Relaxed structures: R-3c TeO3(01-12) on P4/mbm RbAlF4(001)

1 cell of TeO3(01-12) on 1 of RbAlF4(001), with [01-1-1] along [100]; the film is strained by +3.9% and −2.1% in the plane and +0.1% along its normal. The learned potential PET-MAD placed the film on the substrate, for up to three pairs of terminations. DFT then relaxed up to 6 Å on each side of the interface, with the rest of the substrate held and the rest of the film rigid, and the same atoms of each slab alone.

The interface (6 Al, 24 F, 36 O, 6 Rb and 12 Te atoms), relaxed in r2SCAN+rVV10:
84
Lattice="5.0745 0 0 0 5.0745 0 0 0 56" pbc="T T F"
Rb 5.069 2.533 7.215
F 2.532 2.54 8.014
F 5.064 5.07 8.013
F 1.499 1.03 9.782
F 4.051 1.52 9.778
Al 2.531 2.537 9.782
F 1.009 3.552 9.781
F 3.562 4.043 9.792
Al 5.068 5.074 9.782
F 5.071 0.003 11.544
F 2.53 2.534 11.544
Rb 2.537 0 12.931
Rb 0 2.537 12.931
F 0 0 14.285
F 2.537 2.537 14.285
Al 0 0 16.047
F 1.515 1.022 16.047
F 4.053 1.515 16.047
Al 2.537 2.537 16.047
F 1.022 3.559 16.047
F 3.559 4.053 16.047
F 0 0 17.81
F 2.537 2.537 17.81
Rb 2.537 0 19.164
Rb 0 2.537 19.164
F 2.532 2.555 20.52
F 0.003 5.04 20.523
F 4.055 1.502 22.228
F 1.529 1.003 22.252
Al 2.543 2.527 22.289
F 1.034 3.559 22.291
F 3.557 4.054 22.296
Al 0.005 5.068 22.294
F 2.555 2.492 24.037
F 0.005 0.023 24.053
Rb 2.541 5.023 25.015
O 2.524 2.648 27.165
O 4.211 4.306 28.409
O 1.65 4.948 28.495
Te 2.611 3.218 28.85
Te 0.089 0.671 29.191
O 3.573 1.621 29.52
O 0.947 2.344 29.462
O 2.766 3.845 30.734
O 0.223 4.992 30.879
O 1.951 1.565 32.078
O 4.506 2.243 32.115
Te 0.371 0.647 32.639
Te 2.898 3.186 32.558
O 1.281 4.087 33.063
O 3.833 4.813 33.101
O 0.577 1.338 34.382
O 2.989 2.482 34.383
O 4.809 4.08 35.658
O 2.284 4.803 35.7
Te 0.656 0.64 36.157
Te 3.195 3.178 36.158
O 4.101 1.549 36.614
O 1.579 2.275 36.652
O 3.397 3.875 37.933
O 0.735 5.019 37.934
O 2.555 1.543 39.209
O 0.03 2.266 39.25
Te 0.941 0.641 39.709
Te 3.477 3.177 39.708
O 1.848 4.087 40.164
O 4.4 4.813 40.203
O 1.144 1.338 41.484
O 3.556 2.482 41.485
O 0.301 4.08 42.76
O 2.851 4.803 42.801
Te 3.758 3.166 43.236
Te 1.231 0.63 43.311
O 4.683 1.558 43.782
O 2.163 2.261 43.817
O 3.904 3.932 44.995
O 1.366 5.03 45.151
O 0.568 2.207 46.341
O 3.19 1.47 46.412
Te 4.043 3.157 46.685
Te 1.519 0.598 47.029
O 2.471 3.941 47.402
O 4.982 4.612 47.489
O 1.598 1.205 48.717

The strained slab of R-3c TeO3(01-12) alone (36 O and 12 Te atoms), relaxed in r2SCAN+rVV10:
48
Lattice="5.0745 0 0 0 5.0745 0 0 0 35.84" pbc="T T F"
O 2.535 2.618 7.162
O 4.23 4.289 8.417
O 1.666 4.947 8.508
Te 2.618 3.214 8.83
Te 0.097 0.666 9.18
O 3.59 1.62 9.52
O 0.96 2.332 9.464
O 2.769 3.837 10.725
O 0.225 4.987 10.872
O 1.955 1.558 12.072
O 4.509 2.24 12.111
Te 2.898 3.181 12.541
Te 0.372 0.64 12.624
O 1.282 4.079 13.05
O 3.834 4.805 13.089
O 0.578 1.331 14.37
O 2.99 2.474 14.371
O 4.81 4.072 15.646
O 2.285 4.796 15.687
Te 0.657 0.632 16.145
Te 3.196 3.171 16.146
O 4.103 1.542 16.601
O 1.58 2.268 16.64
O 3.399 3.868 17.921
O 0.736 5.012 17.921
O 2.557 1.535 19.196
O 0.031 2.259 19.238
Te 0.943 0.634 19.696
Te 3.478 3.17 19.695
O 1.849 4.079 20.152
O 4.401 4.805 20.19
O 1.145 1.331 21.471
O 3.557 2.474 21.472
O 0.303 4.072 22.747
O 2.852 4.796 22.788
Te 3.759 3.159 23.224
Te 1.233 0.623 23.298
O 4.684 1.55 23.769
O 2.164 2.254 23.805
O 3.906 3.924 24.983
O 1.367 5.023 25.139
O 0.569 2.2 26.329
O 3.191 1.463 26.399
Te 4.045 3.149 26.673
Te 1.521 0.59 27.017
O 2.473 3.933 27.389
O 4.984 4.605 27.476
O 1.6 1.197 28.704
